Relaxed crystal structures

RbInSn2Te6 (P1), relaxed in r2SCAN+rVV10:
{"group": "P1", "cell": {"a": 7.485, "b": 7.41, "c": 7.384, "alpha": 100.51, "beta": 98.51, "gamma": 101.15}, "sites": [["Rb", "1a", 0, 0, 0], ["In", "1a", 0.5868, 0.1758, 0.4572], ["Sn", "1a", 0.4453, 0.5915, 0.1758], ["Sn", "1a", 0.1616, 0.4423, 0.603], ["Te", "1a", 0.4171, 0.7379, 0.8538], ["Te", "1a", 0.8447, 0.4296, 0.7512], ["Te", "1a", 0.7334, 0.8528, 0.4145], ["Te", "1a", 0.5388, 0.2491, 0.098], ["Te", "1a", 0.0915, 0.5418, 0.2585], ["Te", "1a", 0.2358, 0.0897, 0.552]]}

RbInGe2Te6 (P1), relaxed in r2SCAN+rVV10:
{"group": "P1", "cell": {"a": 7.37, "b": 7.244, "c": 7.139, "alpha": 101.14, "beta": 97.3, "gamma": 101.95}, "sites": [["Rb", "1a", 0, 0, 0], ["In", "1a", 0.5944, 0.1781, 0.463], ["Ge", "1a", 0.4469, 0.5863, 0.1832], ["Ge", "1a", 0.1746, 0.4408, 0.6178], ["Te", "1a", 0.4175, 0.7218, 0.87], ["Te", "1a", 0.8693, 0.4304, 0.7625], ["Te", "1a", 0.728, 0.8391, 0.4049], ["Te", "1a", 0.5368, 0.2598, 0.0972], ["Te", "1a", 0.1211, 0.5559, 0.2949], ["Te", "1a", 0.2317, 0.0967, 0.5564]]}

RbAlSn2Te6 (P1), relaxed in r2SCAN+rVV10:
{"group": "P1", "cell": {"a": 7.333, "b": 7.35, "c": 7.38, "alpha": 100.39, "beta": 100.53, "gamma": 99.56}, "sites": [["Rb", "1a", 0, 0, 0], ["Al", "1a", 0.5943, 0.1768, 0.4532], ["Sn", "1a", 0.4533, 0.5979, 0.185], ["Sn", "1a", 0.1666, 0.443, 0.5984], ["Te", "1a", 0.4144, 0.7438, 0.86], ["Te", "1a", 0.8389, 0.4168, 0.7329], ["Te", "1a", 0.7373, 0.8714, 0.4302], ["Te", "1a", 0.5595, 0.2541, 0.1187], ["Te", "1a", 0.0901, 0.5404, 0.2501], ["Te", "1a", 0.269, 0.0975, 0.5495]]}

RbAl2TaTe6 (P1), relaxed in r2SCAN+rVV10:
{"group": "P1", "cell": {"a": 7.159, "b": 7.269, "c": 7.282, "alpha": 99.35, "beta": 102.1, "gamma": 98.74}, "sites": [["Rb", "1a", 0, 0, 0], ["Ta", "1a", 0.6079, 0.174, 0.4485], ["Al", "1a", 0.4393, 0.6063, 0.1677], ["Al", "1a", 0.1951, 0.4769, 0.5884], ["Te", "1a", 0.4274, 0.7392, 0.8572], ["Te", "1a", 0.8662, 0.4262, 0.7131], ["Te", "1a", 0.732, 0.8536, 0.4237], ["Te", "1a", 0.5611, 0.2773, 0.1167], ["Te", "1a", 0.108, 0.5598, 0.2536], ["Te", "1a", 0.2827, 0.1311, 0.5576]]}

RbInSn2Te6 (P1), relaxed in r2SCAN:
{"group": "P1", "cell": {"a": 7.605, "b": 7.548, "c": 7.496, "alpha": 100.59, "beta": 98.59, "gamma": 101.06}, "sites": [["Rb", "1a", 0, 0, 0], ["In", "1a", 0.5805, 0.1691, 0.4517], ["Sn", "1a", 0.4392, 0.5849, 0.175], ["Sn", "1a", 0.1556, 0.4333, 0.6013], ["Te", "1a", 0.4012, 0.7248, 0.8552], ["Te", "1a", 0.8404, 0.4115, 0.7436], ["Te", "1a", 0.7223, 0.8489, 0.4044], ["Te", "1a", 0.5335, 0.249, 0.0998], ["Te", "1a", 0.0939, 0.5407, 0.2652], ["Te", "1a", 0.2346, 0.0891, 0.5475]]}

RbInSn2Te6 (P-31m), relaxed in r2SCAN+rVV10:
{"group": "P-31m", "cell": {"a": 7.214, "c": 8.845}, "sites": [["Rb", "1b", 0, 0, 0.5], ["In", "1a", 0, 0, 0], ["Sn", "2c", "1/3", "2/3", 0], ["Te", "6k", 0.3413, 0, 0.1937]]}

RbInSn2Te6 (P1), relaxed in r2SCAN+rVV10:
{"group": "P1", "cell": {"a": 7.421, "b": 7.46, "c": 14.781, "alpha": 101.24, "beta": 99.72, "gamma": 99.57}, "sites": [["Rb", "1a", 0, 0, 0], ["Rb", "1a", 0.0005, -0.0035, 0.4894], ["In", "1a", 0.5922, 0.1666, 0.2222], ["Sn", "1a", 0.4506, 0.5835, 0.0862], ["Sn", "1a", 0.1705, 0.4398, 0.2999], ["Te", "1a", 0.4218, 0.7321, 0.4245], ["Te", "1a", 0.8459, 0.4318, 0.3672], ["Te", "1a", 0.7459, 0.8459, 0.2018], ["Te", "1a", 0.5393, 0.2384, 0.0418], ["Te", "1a", 0.0973, 0.5384, 0.1266], ["Te", "1a", 0.2465, 0.0876, 0.2739], ["In", "1a", 0.4549, 0.5837, 0.5852], ["Sn", "1a", 0.1642, 0.4368, 0.7912], ["Sn", "1a", 0.5944, 0.1603, 0.7211], ["Te", "1a", 0.8487, 0.4153, 0.87], ["Te", "1a", 0.7377, 0.8431, 0.7196], ["Te", "1a", 0.411, 0.7261, 0.9248], ["Te", "1a", 0.0945, 0.535, 0.6217], ["Te", "1a", 0.2409, 0.0805, 0.7622], ["Te", "1a", 0.5556, 0.2357, 0.5454]]}
